Relaxed point defects in ZnS (P63mc)

Each is one defect in a periodic cell, named by the atoms that it adds and removes. Nearby atoms may have rearranged, and its site needn't be the most stable one. Unless it was free, the lattice is the bulk crystal's, which may come from another functional.

P in place of one S atom (PS23Zn24, charge +1), relaxed in r2SCAN+rVV10:
48
Lattice="7.5815 0 -6.224 -3.7908 6.5658 -6.224 3.7908 6.5658 6.224" pbc="T T T"
Zn 3.777 4.435 -9.343
Zn 1.694 7.614 -9.226
S 3.78 4.377 -7.027
S 1.954 7.667 -6.994
S 5.701 7.664 -6.995
Zn 5.675 5.477 -6.25
Zn 3.799 2.198 -6.245
Zn 1.892 5.457 -6.245
Zn 0.032 8.722 -6.192
Zn 3.843 8.756 -6.176
P 8.071 2.673 -3.996
S 3.796 2.22 -3.924
S -1.943 5.541 -3.934
S 1.911 5.462 -3.929
S 5.57 5.577 -3.919
S 0.192 8.617 -3.882
S 3.819 8.808 -3.856
S 7.578 8.785 -3.9
S 5.689 12.111 -3.922
Zn -0.029 4.454 -3.23
Zn 1.905 1.108 -3.095
Zn 3.757 4.388 -3.096
Zn -1.804 7.718 -3.103
Zn 5.689 7.72 -3.063
Zn -0.002 10.763 -3.102
Zn 3.748 10.999 -3.121
Zn 2.032 7.583 -3.021
Zn 9.51 8.152 -2.944
Zn 7.112 4.387 -2.822
S -0.083 4.39 -0.932
S 1.922 1.116 -0.806
S 3.791 4.338 -0.781
S 5.697 7.662 -0.757
S -0.007 10.917 -0.793
S 3.768 10.958 -0.797
S 1.913 7.563 -0.689
S 9.525 7.674 -0.745
S 7.519 4.415 -0.62
Zn 1.82 5.322 -0.054
Zn 0.053 2.272 -0.004
Zn 9.492 5.459 -0.037
Zn 0.024 8.726 -0.014
Zn 3.784 8.761 -0.047
Zn 1.869 12.067 -0.031
Zn 5.597 5.504 0.08
S 1.633 4.616 2.207
S 3.835 8.781 2.282
S 5.578 5.489 2.38

P in place of one S atom (PS23Zn24, charge +3), loosely relaxed in r2SCAN+rVV10:
48
Lattice="7.5815 0 -6.224 -3.7908 6.5658 -6.224 3.7908 6.5658 6.224" pbc="T T T"
Zn 3.778 4.392 -9.308
Zn 1.487 7.425 -9.202
S 3.773 4.363 -7.006
S 1.942 7.645 -7.019
S 5.702 7.672 -6.932
Zn 5.657 5.463 -6.266
Zn 1.892 5.448 -6.232
Zn -1.915 5.499 -6.235
Zn 0.055 8.732 -6.248
Zn 3.807 8.744 -6.199
Zn 5.727 12.04 -6.23
P 8.405 2.729 -4.134
S 3.75 2.203 -3.902
S 1.913 5.448 -3.922
S 5.6 5.514 -3.932
S -1.969 5.559 -3.916
S 0.125 8.648 -3.917
S 7.538 8.744 -3.871
S 3.751 8.792 -3.891
S 5.678 12.005 -3.917
Zn -0.037 4.435 -3.258
Zn 1.832 1.121 -3.09
Zn 3.755 4.363 -3.076
Zn 1.978 7.563 -3.053
Zn 5.614 7.712 -3.072
Zn 3.736 10.961 -3.09
Zn -1.741 7.632 -2.957
Zn 0.123 10.775 -3.021
Zn 9.472 8.177 -2.89
Zn 7.296 4.685 -2.808
S -0.088 4.422 -0.955
S 1.921 1.121 -0.781
S 3.795 4.355 -0.768
S 5.675 7.654 -0.774
S -0.001 10.921 -0.76
S 3.762 10.963 -0.78
S 1.892 7.626 -0.734
S 9.52 7.692 -0.69
S 7.554 4.415 -0.644
Zn 1.827 5.408 -0.223
Zn 0.037 2.313 -0.075
Zn 0.026 8.747 0.037
Zn 3.785 8.762 -0.047
Zn 7.551 8.758 0.007
Zn 5.614 5.508 0.074
S 1.712 4.614 2.119
S 3.775 8.767 2.28
S 5.606 5.495 2.373

P in place of one S atom (PS23Zn24, charge +2, atomic moments summing to 0.6 μB), loosely relaxed in r2SCAN+rVV10:
48
Lattice="7.5815 0 -6.224 -3.7908 6.5658 -6.224 3.7908 6.5658 6.224" pbc="T T T"
Zn 3.78 4.416 -9.325
Zn 1.541 7.463 -9.197
S 3.771 4.368 -7.017
S 1.936 7.656 -7.004
S 5.701 7.674 -6.958
Zn 5.658 5.471 -6.267
Zn 5.711 12.027 -6.251
Zn -1.923 5.506 -6.245
Zn 1.888 5.451 -6.235
Zn 0.035 8.728 -6.199
Zn 3.821 8.74 -6.178
P 8.245 2.725 -4.079
S 3.785 2.21 -3.913
S 1.917 5.45 -3.924
S 5.579 5.541 -3.933
S -1.964 5.56 -3.926
S 0.18 8.63 -3.883
S 3.804 8.782 -3.869
S 7.567 8.769 -3.886
S 5.673 12.033 -3.926
Zn -0.037 4.455 -3.256
Zn 1.876 1.122 -3.086
Zn 3.755 4.373 -3.079
Zn 5.672 7.712 -3.063
Zn 0.075 10.767 -3.064
Zn 3.736 10.959 -3.104
Zn 2.019 7.57 -3.033
Zn -1.752 7.682 -3.017
Zn 9.497 8.172 -2.921
Zn 7.223 4.57 -2.823
S -0.091 4.418 -0.954
S 1.905 1.132 -0.781
S 3.793 4.344 -0.77
S 5.686 7.655 -0.762
S -0.006 10.92 -0.782
S 3.76 10.965 -0.788
S 1.909 7.599 -0.708
S 9.509 7.678 -0.723
S 7.532 4.404 -0.641
Zn 1.82 5.373 -0.152
Zn 0.017 2.306 -0.065
Zn 0.03 8.739 0.011
Zn 3.787 8.767 -0.043
Zn 7.565 8.761 -0.009
Zn 5.603 5.507 0.081
S 1.69 4.6 2.143
S 3.813 8.78 2.285
S 5.598 5.499 2.381

P in place of one S atom (PS47Zn48, charge -1), relaxed in r2SCAN+rVV10:
96
Lattice="0 0 12.4481 11.3723 6.5658 0 0 13.1316 0" pbc="T T T"
Zn -0.001 2.191 0.045
Zn 3.778 2.18 0.017
Zn 1.878 5.463 0.013
Zn 5.683 5.47 0.017
Zn 9.475 5.491 0.016
Zn 7.598 8.745 0.013
Zn 3.791 8.753 0.021
Zn 5.69 12.036 0.016
Zn 9.491 12.032 0.017
Zn 1.899 12.059 0.011
Zn 7.582 15.321 0.016
Zn 11.371 15.327 0.016
P 0.001 2.188 2.306
S 1.895 5.499 2.332
S 5.681 5.469 2.34
S 9.455 5.458 2.334
S 7.557 8.743 2.332
S 3.791 8.755 2.344
S 1.916 12.024 2.33
S 5.688 12.034 2.339
S 9.475 12.065 2.335
S 3.816 15.309 2.335
S 7.58 15.322 2.338
S 11.371 15.324 2.34
Zn 1.836 1.129 3.083
Zn -0.001 4.307 3.082
Zn 3.771 4.368 3.095
Zn 7.579 4.376 3.12
Zn 1.895 7.662 3.12
Zn 5.684 7.66 3.121
Zn 9.535 7.695 3.079
Zn 3.789 10.943 3.121
Zn 7.598 10.934 3.095
Zn 0 10.964 3.094
Zn 5.688 14.224 3.119
Zn 9.474 14.229 3.12
S -0.001 4.401 5.447
S 3.79 4.378 5.435
S 9.455 7.648 5.444
S -0.001 10.944 5.434
S 7.583 10.946 5.435
S 1.917 14.217 5.447
S 7.576 4.375 5.451
S 1.897 7.67 5.453
S 5.679 7.657 5.452
S 3.797 10.938 5.452
S 5.693 14.222 5.452
S 9.474 14.235 5.452
Zn 3.79 2.189 6.227
Zn 1.893 5.472 6.226
Zn 5.681 5.469 6.236
Zn 9.478 5.476 6.226
Zn 0 8.761 6.235
Zn 3.792 8.755 6.243
Zn 7.584 8.754 6.223
Zn 11.371 8.754 6.172
Zn 1.896 12.041 6.224
Zn 5.692 12.034 6.235
Zn 9.481 12.038 6.227
Zn 7.581 15.322 6.24
S 0.001 2.19 8.519
S 3.8 2.195 8.554
S 1.906 5.477 8.552
S 5.688 5.473 8.566
S 0 8.752 8.565
S 3.789 8.754 8.572
S 7.572 8.761 8.551
S 1.895 12.027 8.551
S 5.683 12.039 8.565
S 9.466 12.042 8.555
S 7.581 15.321 8.568
S 9.478 18.591 8.554
Zn 1.894 1.096 9.314
Zn 0 4.376 9.313
Zn 9.478 7.661 9.312
Zn 3.789 4.377 9.354
Zn 7.582 4.378 9.354
Zn 1.893 7.656 9.356
Zn 5.689 7.662 9.355
Zn 0.001 10.944 9.354
Zn 3.787 10.945 9.355
Zn 7.58 10.942 9.354
Zn 5.684 14.227 9.355
Zn 9.476 14.224 9.354
S 9.468 7.655 11.623
S 11.369 10.957 11.624
S 1.905 14.225 11.626
S 3.789 4.377 11.675
S 7.578 4.376 11.675
S 1.894 7.665 11.678
S 5.682 7.659 11.676
S -0.001 10.949 11.676
S 3.795 10.939 11.676
S 7.583 10.943 11.675
S 5.69 14.225 11.676
S 9.477 14.231 11.675

P in place of one S atom (PS47Zn48, atomic moments summing to 0.7 μB), relaxed in r2SCAN+rVV10:
96
Lattice="0 0 12.4481 11.3723 6.5658 0 0 13.1316 0" pbc="T T T"
Zn 5.684 5.471 0.008
Zn 9.472 5.484 -0.001
Zn 7.589 8.746 0.007
Zn 11.37 8.746 0.014
Zn -0.001 8.755 0.008
Zn 3.786 8.752 0.008
Zn 5.684 12.035 0.008
Zn 9.486 12.028 0.006
Zn 7.583 15.319 0.007
S 1.915 5.498 2.32
S 5.689 5.47 2.334
S 7.564 8.748 2.333
P 11.336 8.749 2.296
S 0.002 8.756 2.335
S 3.784 8.774 2.334
S 5.687 12.035 2.334
S 9.513 12.001 2.336
S 1.878 12.081 2.319
S 3.817 15.331 2.31
S 7.588 15.3 2.334
S 9.456 18.584 2.327
Zn 1.942 1.138 3.138
Zn 0.077 4.343 3.141
Zn 3.793 4.383 3.115
Zn 1.897 7.67 3.126
Zn 5.68 7.661 3.121
Zn 9.501 7.657 3.107
Zn 7.591 10.933 3.11
Zn 3.782 10.958 3.118
Zn 5.695 14.221 3.123
Zn 9.488 14.21 3.119
Zn 7.577 17.497 3.12
Zn 11.364 17.518 3.109
S 3.789 4.378 5.44
S 9.447 7.645 5.45
S 1.891 7.661 5.448
S 5.674 7.66 5.446
S 3.784 10.948 5.441
S 7.577 10.942 5.44
S 5.682 14.225 5.446
S 9.475 14.227 5.443
S 7.575 17.503 5.446
S 11.369 17.509 5.435
S 1.893 1.1 5.451
S 0 4.393 5.461
Zn 3.79 2.194 6.232
Zn 1.899 5.472 6.239
Zn 5.685 5.471 6.233
Zn 3.786 8.757 6.234
Zn 7.573 8.753 6.232
Zn 11.337 8.758 6.195
Zn 1.888 12.035 6.227
Zn 5.684 12.036 6.232
Zn 9.468 12.039 6.232
Zn 7.581 15.319 6.236
Zn 11.371 15.324 6.233
Zn 9.474 18.598 6.232
S 11.364 8.754 8.525
S 1.894 12.029 8.55
S 1.904 5.476 8.557
S 5.683 5.473 8.557
S 3.787 8.752 8.559
S 7.569 8.76 8.555
S 5.681 12.037 8.557
S 9.466 12.038 8.555
S 3.798 15.322 8.553
S 7.581 15.319 8.561
S 11.367 15.32 8.559
S 9.473 18.588 8.552
Zn 1.89 1.095 9.299
Zn 3.791 4.374 9.346
Zn 7.576 4.377 9.347
Zn 1.89 7.66 9.346
Zn 5.683 7.659 9.349
Zn 9.471 7.655 9.305
Zn 3.789 10.94 9.344
Zn 11.371 10.941 9.308
Zn 5.686 14.224 9.345
Zn 9.475 14.223 9.348
Zn 11.37 17.508 9.345
Zn 7.576 10.942 9.351
S 9.466 7.656 11.625
S 11.365 10.94 11.629
S 1.896 14.222 11.618
S 3.787 4.379 11.669
S 1.89 7.658 11.67
S 5.679 7.66 11.673
S 3.786 10.942 11.671
S 7.579 10.942 11.676
S 5.687 14.222 11.67
S 9.476 14.221 11.675
S 7.576 17.504 11.671
S 11.366 17.507 11.67
Zn 3.78 2.183 12.419
Zn 1.878 5.461 12.436
Zn 1.891 12.048 12.425
